Relaxed surfaces of N3Nb4Pt2 (P-3m1)

Miller indices refer to the conventional cell with roughly a = 3.0 Å, c = 14.8 Å. A slab's termination, or an adsorbate's site, needn't be the most stable one. Unless it was free, the lattice is the bulk crystal's, which may come from another functional.

A (0001) slab (N3Nb4Pt2), relaxed in RPBE:
9
Lattice="2.9753 0 0 -1.4877 2.5767 0 0 0 27.6229" pbc="T T F"
Pt 1.488 0.859 7.421
Nb 0 1.718 9.603
N 0 0 11.038
Nb 1.488 0.859 12.403
N 0 0 13.811
Nb 0 1.718 15.22
N 0 0 16.585
Nb 1.488 0.859 18.02
Pt 0 1.718 20.202

A (0001) slab with H added as an adsorbate (HN21Nb28Pt14), relaxed in RPBE with the first 35 atoms held:
64
Lattice="-1.4877 7.7301 0 -7.4383 2.5767 0 0 0 27.6229" pbc="T T F"
Pt -1.488 0.859 6.171
Pt -5.951 3.436 6.171
Pt -2.975 3.436 6.171
Pt -7.438 6.012 6.171
Pt -4.463 6.012 6.171
Pt -1.488 6.012 6.171
Pt -5.951 8.589 6.171
Nb -2.975 1.718 8.353
Nb -7.438 4.294 8.353
Nb -4.463 4.294 8.353
Nb -1.488 4.294 8.353
Nb -5.951 6.871 8.353
Nb -2.975 6.871 8.353
Nb -7.438 9.448 8.353
N 0 0 9.788
N -4.463 2.577 9.788
N -1.488 2.577 9.788
N -5.951 5.153 9.788
N -2.975 5.153 9.788
N -7.438 7.73 9.788
N -4.463 7.73 9.788
Nb -1.488 0.859 11.153
Nb -5.951 3.436 11.153
Nb -2.975 3.436 11.153
Nb -7.438 6.012 11.153
Nb -4.463 6.012 11.153
Nb -1.488 6.012 11.153
Nb -5.951 8.589 11.153
N 0 0 12.561
N -4.463 2.577 12.561
N -1.488 2.577 12.561
N -5.951 5.153 12.561
N -2.975 5.153 12.561
N -7.438 7.73 12.561
N -4.463 7.73 12.561
Nb -2.977 1.719 13.971
Nb -7.437 4.295 13.971
Nb -4.463 4.294 13.975
Nb -1.487 4.294 13.973
Nb -5.951 6.872 13.973
Nb -2.975 6.87 13.971
Nb -7.439 9.448 13.973
N -0.009 0.004 15.334
N -4.467 2.578 15.34
N -1.487 2.567 15.334
N -2.974 5.15 15.34
N -5.948 5.156 15.34
N -7.438 7.73 15.34
N -4.455 7.736 15.334
Nb -1.488 0.859 16.797
Nb -5.968 3.432 16.767
Nb -2.964 3.422 16.767
Nb -7.446 6.002 16.769
Nb -4.457 6.029 16.767
Nb -1.493 6.024 16.769
Nb -5.938 8.588 16.769
Pt -4.463 4.294 18.944
Pt -1.491 4.29 18.944
Pt -5.946 6.87 18.944
Pt -7.44 9.453 18.944
Pt -3.079 1.763 19.007
Pt -7.347 4.362 19.007
Pt -2.963 6.759 19.007
H -1.488 0.859 19.409

A (0001) slab with H added as an adsorbate (HN21Nb28Pt14), relaxed in RPBE with the first 35 atoms held:
64
Lattice="-1.4877 7.7301 0 -7.4383 2.5767 0 0 0 27.6229" pbc="T T F"
Pt -1.488 0.859 6.171
Pt -5.951 3.436 6.171
Pt -2.975 3.436 6.171
Pt -7.438 6.012 6.171
Pt -4.463 6.012 6.171
Pt -1.488 6.012 6.171
Pt -5.951 8.589 6.171
Nb -2.975 1.718 8.353
Nb -7.438 4.294 8.353
Nb -4.463 4.294 8.353
Nb -1.488 4.294 8.353
Nb -5.951 6.871 8.353
Nb -2.975 6.871 8.353
Nb -7.438 9.448 8.353
N 0 0 9.788
N -4.463 2.577 9.788
N -1.488 2.577 9.788
N -5.951 5.153 9.788
N -2.975 5.153 9.788
N -7.438 7.73 9.788
N -4.463 7.73 9.788
Nb -1.488 0.859 11.153
Nb -5.951 3.436 11.153
Nb -2.975 3.436 11.153
Nb -7.438 6.012 11.153
Nb -4.463 6.012 11.153
Nb -1.488 6.012 11.153
Nb -5.951 8.589 11.153
N 0 0 12.561
N -4.463 2.577 12.561
N -1.488 2.577 12.561
N -5.951 5.153 12.561
N -2.975 5.153 12.561
N -7.438 7.73 12.561
N -4.463 7.73 12.561
Nb -2.977 1.718 13.973
Nb -7.438 4.296 13.969
Nb -4.462 4.296 13.973
Nb -1.487 4.293 13.973
Nb -5.951 6.871 13.973
Nb -2.976 6.871 13.969
Nb -7.437 9.447 13.969
N 0 0 15.322
N -4.47 2.583 15.338
N -1.49 2.568 15.338
N -5.95 5.147 15.34
N -2.966 5.156 15.338
N -7.444 7.733 15.34
N -4.458 7.734 15.34
Nb -1.464 0.845 16.787
Nb -5.975 3.422 16.787
Nb -2.975 3.436 16.763
Nb -7.444 6.007 16.757
Nb -4.456 6.01 16.757
Nb -1.487 6.04 16.787
Nb -5.952 8.596 16.757
Pt -2.96 1.716 18.941
Pt -4.473 4.282 18.941
Pt -1.493 4.309 18.941
Pt -5.951 6.871 18.933
Pt -7.456 4.389 19.014
Pt -3.049 6.808 19.014
Pt -7.347 9.416 19.014
H 0 0 19.486

A (0001) slab with H added as an adsorbate (HN21Nb28Pt14), relaxed in RPBE with the first 35 atoms held:
64
Lattice="-1.4877 7.7301 0 -7.4383 2.5767 0 0 0 27.6229" pbc="T T F"
Pt -1.488 0.859 6.171
Pt -5.951 3.436 6.171
Pt -2.975 3.436 6.171
Pt -7.438 6.012 6.171
Pt -4.463 6.012 6.171
Pt -1.488 6.012 6.171
Pt -5.951 8.589 6.171
Nb -2.975 1.718 8.353
Nb -7.438 4.294 8.353
Nb -4.463 4.294 8.353
Nb -1.488 4.294 8.353
Nb -5.951 6.871 8.353
Nb -2.975 6.871 8.353
Nb -7.438 9.448 8.353
N 0 0 9.788
N -4.463 2.577 9.788
N -1.488 2.577 9.788
N -5.951 5.153 9.788
N -2.975 5.153 9.788
N -7.438 7.73 9.788
N -4.463 7.73 9.788
Nb -1.488 0.859 11.153
Nb -5.951 3.436 11.153
Nb -2.975 3.436 11.153
Nb -7.438 6.012 11.153
Nb -4.463 6.012 11.153
Nb -1.488 6.012 11.153
Nb -5.951 8.589 11.153
N 0 0 12.561
N -4.463 2.577 12.561
N -1.488 2.577 12.561
N -5.951 5.153 12.561
N -2.975 5.153 12.561
N -7.438 7.73 12.561
N -4.463 7.73 12.561
Nb -2.971 1.713 13.971
Nb -7.438 4.294 13.965
Nb -4.462 4.294 13.975
Nb -1.488 4.296 13.975
Nb -5.957 6.87 13.971
Nb -2.976 6.87 13.975
Nb -7.436 9.454 13.971
N -7.435 2.579 15.335
N -4.452 2.575 15.329
N -1.488 2.572 15.335
N -5.954 5.155 15.335
N -2.975 5.153 15.349
N -7.442 7.741 15.329
N -4.47 7.721 15.329
Nb -1.491 0.839 16.745
Nb -5.932 3.442 16.746
Nb -7.453 6.026 16.745
Nb -2.984 3.423 16.785
Nb -4.47 6.026 16.785
Nb -1.472 6.012 16.785
Nb -5.95 8.589 16.789
Pt -2.974 1.714 18.957
Pt -7.439 4.294 18.958
Pt -4.452 4.288 18.96
Pt -1.487 4.307 18.96
Pt -5.955 6.871 18.957
Pt -2.986 6.865 18.96
Pt -7.434 9.451 18.958
H -7.443 4.296 20.587

A (0001) slab with OH added as an adsorbate (HN21Nb28OPt14), relaxed in RPBE with the first 35 atoms held:
65
Lattice="-1.4877 7.7301 0 -7.4383 2.5767 0 0 0 27.6229" pbc="T T F"
Pt -1.488 0.859 6.171
Pt -5.951 3.436 6.171
Pt -2.975 3.436 6.171
Pt -7.438 6.012 6.171
Pt -4.463 6.012 6.171
Pt -1.488 6.012 6.171
Pt -5.951 8.589 6.171
Nb -2.975 1.718 8.353
Nb -7.438 4.294 8.353
Nb -4.463 4.294 8.353
Nb -1.488 4.294 8.353
Nb -5.951 6.871 8.353
Nb -2.975 6.871 8.353
Nb -7.438 9.448 8.353
N 0 0 9.788
N -4.463 2.577 9.788
N -1.488 2.577 9.788
N -5.951 5.153 9.788
N -2.975 5.153 9.788
N -7.438 7.73 9.788
N -4.463 7.73 9.788
Nb -1.488 0.859 11.153
Nb -5.951 3.436 11.153
Nb -2.975 3.436 11.153
Nb -7.438 6.012 11.153
Nb -4.463 6.012 11.153
Nb -1.488 6.012 11.153
Nb -5.951 8.589 11.153
N 0 0 12.561
N -4.463 2.577 12.561
N -1.488 2.577 12.561
N -5.951 5.153 12.561
N -2.975 5.153 12.561
N -7.438 7.73 12.561
N -4.463 7.73 12.561
Nb -2.975 1.716 13.975
Nb -7.438 4.295 13.965
Nb -4.462 4.293 13.97
Nb -1.486 4.297 13.97
Nb -5.952 6.873 13.975
Nb -2.978 6.872 13.969
Nb -7.436 9.448 13.975
N -4.458 2.576 15.343
N -1.491 2.581 15.33
N -5.946 5.156 15.33
N -2.975 5.153 15.318
N -7.44 7.733 15.345
N -4.466 7.727 15.344
N -1.488 7.725 15.328
Nb -1.441 0.888 16.774
Nb -6 3.46 16.775
Nb -2.991 3.458 16.771
Nb -7.436 5.956 16.779
Nb -4.436 6.011 16.772
Nb -1.499 5.993 16.772
Nb -5.951 8.591 16.763
Pt -2.999 1.715 18.942
Pt -5.934 6.886 18.944
Pt -3.015 6.858 18.948
Pt -7.428 9.418 18.939
Pt -7.434 4.294 18.983
Pt -4.436 4.261 18.954
Pt -1.479 4.329 18.952
O -7.436 4.108 21.048
H -7.419 4.986 21.465

A (0001) slab with OH added as an adsorbate (HN21Nb28OPt14), relaxed in RPBE with the first 35 atoms held:
65
Lattice="-1.4877 7.7301 0 -7.4383 2.5767 0 0 0 27.6229" pbc="T T F"
Pt -1.488 0.859 6.171
Pt -5.951 3.436 6.171
Pt -2.975 3.436 6.171
Pt -7.438 6.012 6.171
Pt -4.463 6.012 6.171
Pt -1.488 6.012 6.171
Pt -5.951 8.589 6.171
Nb -2.975 1.718 8.353
Nb -7.438 4.294 8.353
Nb -4.463 4.294 8.353
Nb -1.488 4.294 8.353
Nb -5.951 6.871 8.353
Nb -2.975 6.871 8.353
Nb -7.438 9.448 8.353
N 0 0 9.788
N -4.463 2.577 9.788
N -1.488 2.577 9.788
N -5.951 5.153 9.788
N -2.975 5.153 9.788
N -7.438 7.73 9.788
N -4.463 7.73 9.788
Nb -1.488 0.859 11.153
Nb -5.951 3.436 11.153
Nb -2.975 3.436 11.153
Nb -7.438 6.012 11.153
Nb -4.463 6.012 11.153
Nb -1.488 6.012 11.153
Nb -5.951 8.589 11.153
N 0 0 12.561
N -4.463 2.577 12.561
N -1.488 2.577 12.561
N -5.951 5.153 12.561
N -2.975 5.153 12.561
N -7.438 7.73 12.561
N -4.463 7.73 12.561
Nb -2.976 1.718 13.971
Nb -7.439 4.294 13.971
Nb -4.465 4.294 13.971
Nb -1.484 4.296 13.973
Nb -5.953 6.872 13.976
Nb -2.975 6.871 13.966
Nb -7.437 9.447 13.975
N -4.462 2.578 15.338
N -1.491 2.583 15.336
N -5.95 5.153 15.336
N -2.978 5.154 15.317
N -7.44 7.731 15.349
N -4.463 7.729 15.33
N -8.922 10.304 15.336
Nb -1.478 0.855 16.754
Nb -2.988 3.445 16.774
Nb -5.964 3.469 16.778
Nb -7.424 5.96 16.788
Nb -4.407 6.035 16.791
Nb -1.528 5.998 16.778
Nb -5.957 8.59 16.758
Pt -3.027 1.777 18.926
Pt -7.388 9.381 18.928
Pt -7.477 4.232 18.97
Pt -4.474 4.306 18.964
Pt -1.489 4.307 18.951
Pt -5.953 6.842 18.955
Pt -2.96 6.957 18.97
O -0.783 0.474 20.82
H -0.041 0.04 21.277

A (0001) slab with OH added as an adsorbate (HN21Nb28OPt14), relaxed in RPBE with the first 35 atoms held:
65
Lattice="-1.4877 7.7301 0 -7.4383 2.5767 0 0 0 27.6229" pbc="T T F"
Pt -1.488 0.859 6.171
Pt -5.951 3.436 6.171
Pt -2.975 3.436 6.171
Pt -7.438 6.012 6.171
Pt -4.463 6.012 6.171
Pt -1.488 6.012 6.171
Pt -5.951 8.589 6.171
Nb -2.975 1.718 8.353
Nb -7.438 4.294 8.353
Nb -4.463 4.294 8.353
Nb -1.488 4.294 8.353
Nb -5.951 6.871 8.353
Nb -2.975 6.871 8.353
Nb -7.438 9.448 8.353
N 0 0 9.788
N -4.463 2.577 9.788
N -1.488 2.577 9.788
N -5.951 5.153 9.788
N -2.975 5.153 9.788
N -7.438 7.73 9.788
N -4.463 7.73 9.788
Nb -1.488 0.859 11.153
Nb -5.951 3.436 11.153
Nb -2.975 3.436 11.153
Nb -7.438 6.012 11.153
Nb -4.463 6.012 11.153
Nb -1.488 6.012 11.153
Nb -5.951 8.589 11.153
N 0 0 12.561
N -4.463 2.577 12.561
N -1.488 2.577 12.561
N -5.951 5.153 12.561
N -2.975 5.153 12.561
N -7.438 7.73 12.561
N -4.463 7.73 12.561
Nb -2.975 1.717 13.972
Nb -7.439 4.296 13.97
Nb -4.464 4.295 13.972
Nb -1.487 4.295 13.972
Nb -5.951 6.871 13.978
Nb -2.976 6.87 13.97
Nb -7.437 9.448 13.97
N 0 0 15.333
N -4.46 2.577 15.331
N -1.489 2.579 15.331
N -5.951 5.153 15.339
N -2.977 5.151 15.331
N -7.438 7.731 15.339
N -4.462 7.729 15.339
Nb -1.49 0.859 16.76
Nb -5.949 3.438 16.76
Nb -2.975 3.436 16.773
Nb -7.435 5.963 16.79
Nb -4.422 6.04 16.79
Nb -1.486 6.01 16.76
Nb -5.995 8.611 16.79
Pt -2.965 1.725 18.948
Pt -7.423 4.288 18.946
Pt -4.462 4.282 18.948
Pt -1.5 4.3 18.948
Pt -2.977 6.887 18.946
Pt -7.451 9.438 18.946
Pt -5.951 6.871 18.963
O 0 0 20.666
H 0 0 21.639
